Relaxed crystal structures

Ta2SbAs (P-6m2), relaxed in r2SCAN+rVV10:
{"group": "P-6m2", "cell": {"a": 3.474, "c": 7.241}, "sites": [["Ta", "2g", 0, 0, 0.2314], ["As", "1c", "1/3", "2/3", 0], ["Sb", "1d", "1/3", "2/3", 0.5]]}

Pa2SbAs (R-3m), relaxed in r2SCAN+rVV10:
{"group": "R-3m", "cell": {"a": 4.167, "c": 20.978}, "sites": [["Pa", "6c", 0, 0, 0.2585], ["As", "3a", 0, 0, 0], ["Sb", "3b", 0, 0, 0.5]]}

Ta5Sb2As (I4/mcm), relaxed in r2SCAN+rVV10:
{"group": "I4/mcm", "cell": {"a": 10.414, "c": 5.277}, "sites": [["Ta", "4b", 0, 0.5, 0.25], ["Ta", "16k", 0.071, 0.2203, 0], ["As", "4a", 0, 0, 0.25], ["Sb", "8h", 0.1692, 0.6692, 0]]}

Ta5Sb3As (Cm), relaxed in r2SCAN+rVV10:
{"group": "Cm", "cell": {"a": 14.31, "b": 3.506, "c": 10.021, "beta": 134.02}, "sites": [["Ta", "2a", 0, 0, 0], ["Ta", "2a", 0.3689, 0, 0.0667], ["Ta", "2a", 0.316, 0, 0.6827], ["Ta", "2a", 0.6331, 0, 0.9469], ["Ta", "2a", 0.6906, 0, 0.3142], ["As", "2a", 0.2751, 0, 0.2204], ["Sb", "2a", 0.0524, 0, 0.3535], ["Sb", "2a", 0.7098, 0, 0.7606], ["Sb", "2a", 0.9519, 0, 0.6457]]}

Ta4WSb3As (Cm), relaxed in r2SCAN+rVV10:
{"group": "Cm", "cell": {"a": 14.166, "b": 3.527, "c": 9.937, "beta": 133.91}, "sites": [["W", "2a", 0, 0, 0], ["Ta", "2a", 0.375, 0, 0.0686], ["Ta", "2a", 0.3193, 0, 0.6909], ["Ta", "2a", 0.6258, 0, 0.9418], ["Ta", "2a", 0.6871, 0, 0.3058], ["As", "2a", 0.2743, 0, 0.2165], ["Sb", "2a", 0.0543, 0, 0.3565], ["Sb", "2a", 0.7098, 0, 0.7629], ["Sb", "2a", 0.9488, 0, 0.6407]]}

Ta10Sb5As2Te (Pm), relaxed in r2SCAN+rVV10:
{"group": "Pm", "cell": {"a": 10.281, "b": 3.528, "c": 10, "beta": 89.67}, "sites": [["Ta", "1a", 0, 0, 0], ["Ta", "1a", 0.3687, 0, 0.6995], ["Ta", "1a", 0.3154, 0, 0.3666], ["Ta", "1a", 0.6323, 0, 0.314], ["Ta", "1a", 0.6897, 0, 0.6237], ["As", "1a", 0.2751, 0, 0.9462], ["Sb", "1a", 0.0513, 0, 0.2992], ["Sb", "1a", 0.7101, 0, 0.0509], ["Sb", "1a", 0.9504, 0, 0.6951], ["Ta", "1b", 0.5001, 0.5, 0.5], ["Ta", "1b", 0.8677, 0.5, 0.1987], ["Ta", "1b", 0.8161, 0.5, 0.8673], ["Ta", "1b", 0.1333, 0.5, 0.814], ["Ta", "1b", 0.191, 0.5, 0.1243], ["As", "1b", 0.7737, 0.5, 0.4458], ["Sb", "1b", 0.5529, 0.5, 0.801], ["Te", "1b", 0.214, 0.5, 0.552], ["Sb", "1b", 0.4518, 0.5, 0.1943]]}

Ta10Sb5As2I (Pm), relaxed in r2SCAN+rVV10:
{"group": "Pm", "cell": {"a": 10.296, "b": 3.543, "c": 9.981, "beta": 89.71}, "sites": [["Ta", "1a", 0, 0, 0], ["Ta", "1a", 0.3707, 0, 0.6987], ["Ta", "1a", 0.3166, 0, 0.3629], ["Ta", "1a", 0.6302, 0, 0.3139], ["Ta", "1a", 0.6889, 0, 0.6229], ["As", "1a", 0.2749, 0, 0.9454], ["Sb", "1a", 0.0513, 0, 0.2973], ["Sb", "1a", 0.7105, 0, 0.0513], ["Sb", "1a", 0.9483, 0, 0.6957], ["Ta", "1b", 0.4998, 0.5, 0.4987], ["Ta", "1b", 0.8685, 0.5, 0.1978], ["Ta", "1b", 0.8158, 0.5, 0.8679], ["Ta", "1b", 0.1307, 0.5, 0.8159], ["Ta", "1b", 0.1921, 0.5, 0.1244], ["As", "1b", 0.7721, 0.5, 0.4448], ["Sb", "1b", 0.5533, 0.5, 0.8001], ["I", "1b", 0.2134, 0.5, 0.5518], ["Sb", "1b", 0.4524, 0.5, 0.1921]]}

Ta10Sb5As2Te (Pm), relaxed in rev-vdW-DF2:
{"group": "Pm", "cell": {"a": 10.348, "b": 3.522, "c": 9.999, "beta": 89.56}, "sites": [["Ta", "1a", 0, 0, 0], ["Ta", "1a", 0.3705, 0, 0.698], ["Ta", "1a", 0.3162, 0, 0.3648], ["Ta", "1a", 0.6302, 0, 0.315], ["Ta", "1a", 0.6891, 0, 0.6247], ["As", "1a", 0.2756, 0, 0.9457], ["Sb", "1a", 0.0507, 0, 0.3025], ["Sb", "1a", 0.7102, 0, 0.0509], ["Sb", "1a", 0.9508, 0, 0.6906], ["Ta", "1b", 0.5, 0.5, 0.5], ["Ta", "1b", 0.8693, 0.5, 0.1972], ["Ta", "1b", 0.8169, 0.5, 0.8654], ["Ta", "1b", 0.131, 0.5, 0.8152], ["Ta", "1b", 0.1903, 0.5, 0.1252], ["As", "1b", 0.7742, 0.5, 0.4452], ["Sb", "1b", 0.5526, 0.5, 0.8045], ["Te", "1b", 0.2134, 0.5, 0.5519], ["Sb", "1b", 0.4521, 0.5, 0.1897]]}
